Relaxed surfaces of La2Sn2O7 (Fd-3m)

Miller indices refer to the conventional cell with roughly a = 10.7 Å. A slab's termination, or an adsorbate's site, needn't be the most stable one. Unless it was free, the lattice is the bulk crystal's, which may come from another functional.

A (110) slab (8 La, 28 O and 8 Sn atoms), relaxed in RPBE:
44
Lattice="7.7095 0 0 0 10.9029 0 0 0 23.3495" pbc="T T F"
La 5.782 1.812 7.891
Sn 1.927 2.818 7.965
O 5.041 10.309 7.991
O 6.523 10.309 7.991
O 0.376 1.529 8.33
O 3.479 1.529 8.33
O 5.782 3.866 9.414
O 1.927 10.099 9.727
Sn 0.025 0.02 9.762
Sn 3.829 0.02 9.762
O 1.927 6.602 9.81
O 5.782 6.912 9.763
O 1.927 3.619 9.909
La 3.908 5.407 9.925
La 7.656 5.407 9.925
O 5.782 0.953 10.063
O 4.168 9.44 11.193
O 7.396 9.44 11.193
O 0.34 1.309 11.387
O 3.515 1.309 11.387
La 1.927 8.135 11.512
Sn 5.782 8.082 11.509
Sn 1.927 2.63 11.84
La 5.782 2.683 11.837
O 4.195 6.76 11.962
O 7.369 6.76 11.962
O 0.313 3.989 12.157
O 3.542 3.989 12.157
O 1.927 6.404 13.287
O 5.782 9.07 13.441
La 0.054 10.858 13.424
La 3.801 10.858 13.424
O 5.782 1.15 13.539
O 1.927 1.461 13.586
O 5.782 4.647 13.623
Sn 3.88 5.472 13.588
Sn 7.684 5.472 13.588
O 1.927 9.318 13.935
O 4.23 6.98 15.019
O 7.334 6.98 15.019
O 1.186 4.858 15.358
O 2.669 4.858 15.358
Sn 5.782 8.27 15.385
La 1.927 7.264 15.459

A (110) slab with H added as an adsorbate (1 H, 8 La, 28 O and 8 Sn atoms, net moment 1 μB), relaxed in RPBE with the first 28 atoms held:
45
Lattice="7.7095 0 0 0 10.9029 0 0 0 23.3495" pbc="T T F"
La 5.782 1.812 6.641
Sn 1.927 2.818 6.715
O 5.041 10.309 6.741
O 6.523 10.309 6.741
O 0.376 1.529 7.08
O 3.479 1.529 7.08
O 5.782 3.866 8.164
Sn 0.025 0.02 8.512
Sn 3.829 0.02 8.512
O 5.782 6.912 8.513
O 1.927 10.099 8.477
O 1.927 6.602 8.56
O 1.927 3.619 8.659
La 3.908 5.407 8.675
La 7.656 5.407 8.675
O 5.782 0.953 8.813
O 4.168 9.44 9.943
O 7.396 9.44 9.943
O 0.34 1.309 10.137
O 3.515 1.309 10.137
La 1.927 8.135 10.262
Sn 5.782 8.082 10.259
Sn 1.927 2.63 10.59
La 5.782 2.683 10.587
O 4.195 6.76 10.712
O 7.369 6.76 10.712
O 0.313 3.989 10.907
O 3.542 3.989 10.907
O 5.777 4.692 12.24
O 1.926 9.525 12.208
La 0.083 10.889 12.176
La 3.79 10.873 12.158
O 5.787 1.165 12.268
Sn 3.913 5.447 12.334
Sn 7.648 5.437 12.342
O 5.772 8.97 12.26
O 1.955 1.589 12.401
O 1.931 6.242 12.35
H 2.763 3.499 13.739
O 3.28 4.273 14.041
O 4.127 6.844 13.954
O 7.387 6.907 14.011
O 0.523 4.537 14.124
Sn 5.732 8.116 14.15
La 1.894 6.178 14.717

A (110) slab with H added as an adsorbate (1 H, 8 La, 28 O and 8 Sn atoms, net moment 1 μB), relaxed in RPBE with the first 28 atoms held:
45
Lattice="7.7095 0 0 0 10.9029 0 0 0 23.3495" pbc="T T F"
La 5.782 1.812 6.641
Sn 1.927 2.818 6.715
O 5.041 10.309 6.741
O 6.523 10.309 6.741
O 0.376 1.529 7.08
O 3.479 1.529 7.08
O 5.782 3.866 8.164
Sn 0.025 0.02 8.512
Sn 3.829 0.02 8.512
O 5.782 6.912 8.513
O 1.927 10.099 8.477
O 1.927 6.602 8.56
O 1.927 3.619 8.659
La 3.908 5.407 8.675
La 7.656 5.407 8.675
O 5.782 0.953 8.813
O 4.168 9.44 9.943
O 7.396 9.44 9.943
O 0.34 1.309 10.137
O 3.515 1.309 10.137
La 1.927 8.135 10.262
Sn 5.782 8.082 10.259
Sn 1.927 2.63 10.59
La 5.782 2.683 10.587
O 4.195 6.76 10.712
O 7.369 6.76 10.712
O 0.313 3.989 10.907
O 3.542 3.989 10.907
La 3.852 10.889 12.119
O 5.798 8.991 12.221
O 5.798 1.16 12.302
O 5.787 4.652 12.306
Sn 7.625 5.484 12.269
O 1.848 6.309 12.287
O 1.965 1.527 12.398
Sn 3.859 5.44 12.441
O 2.05 9.318 12.428
La 0.058 10.861 12.391
H 2.851 3.414 13.615
O 4.131 7.037 13.839
O 3.083 4.3 13.953
O 7.378 6.597 13.97
La 1.778 7.825 14.145
Sn 5.947 8.131 14.107
O 7.686 9.357 14.409

A (110) slab (8 La, 28 O and 8 Sn atoms), relaxed in RPBE with the first 28 atoms held:
44
Lattice="7.7095 0 0 0 10.9029 0 0 0 23.3495" pbc="T T F"
La 5.782 1.812 6.641
Sn 1.927 2.818 6.715
O 5.041 10.309 6.741
O 6.523 10.309 6.741
O 0.376 1.529 7.08
O 3.479 1.529 7.08
O 5.782 3.866 8.164
Sn 0.025 0.02 8.512
Sn 3.829 0.02 8.512
O 5.782 6.912 8.513
O 1.927 10.099 8.477
O 1.927 6.602 8.56
O 1.927 3.619 8.659
La 3.908 5.407 8.675
La 7.656 5.407 8.675
O 5.782 0.953 8.813
O 4.168 9.44 9.943
O 7.396 9.44 9.943
O 0.34 1.309 10.137
O 3.515 1.309 10.137
La 1.927 8.135 10.262
Sn 5.782 8.082 10.259
Sn 1.927 2.63 10.59
La 5.782 2.683 10.587
O 4.195 6.76 10.712
O 7.369 6.76 10.712
O 0.313 3.989 10.907
O 3.542 3.989 10.907
O 5.782 8.97 12.13
O 5.782 1.175 12.303
O 5.782 4.58 12.336
Sn 3.945 5.501 12.317
Sn 7.619 5.501 12.317
O 1.927 1.514 12.404
O 1.927 9.258 12.356
La 0.016 10.857 12.352
La 3.838 10.857 12.352
O 1.927 6.028 12.618
O 4.235 6.715 13.918
O 7.33 6.715 13.919
Sn 5.782 8.227 14.022
La 1.927 8.027 14.227
O 4.082 9.342 14.444
O 7.482 9.341 14.444
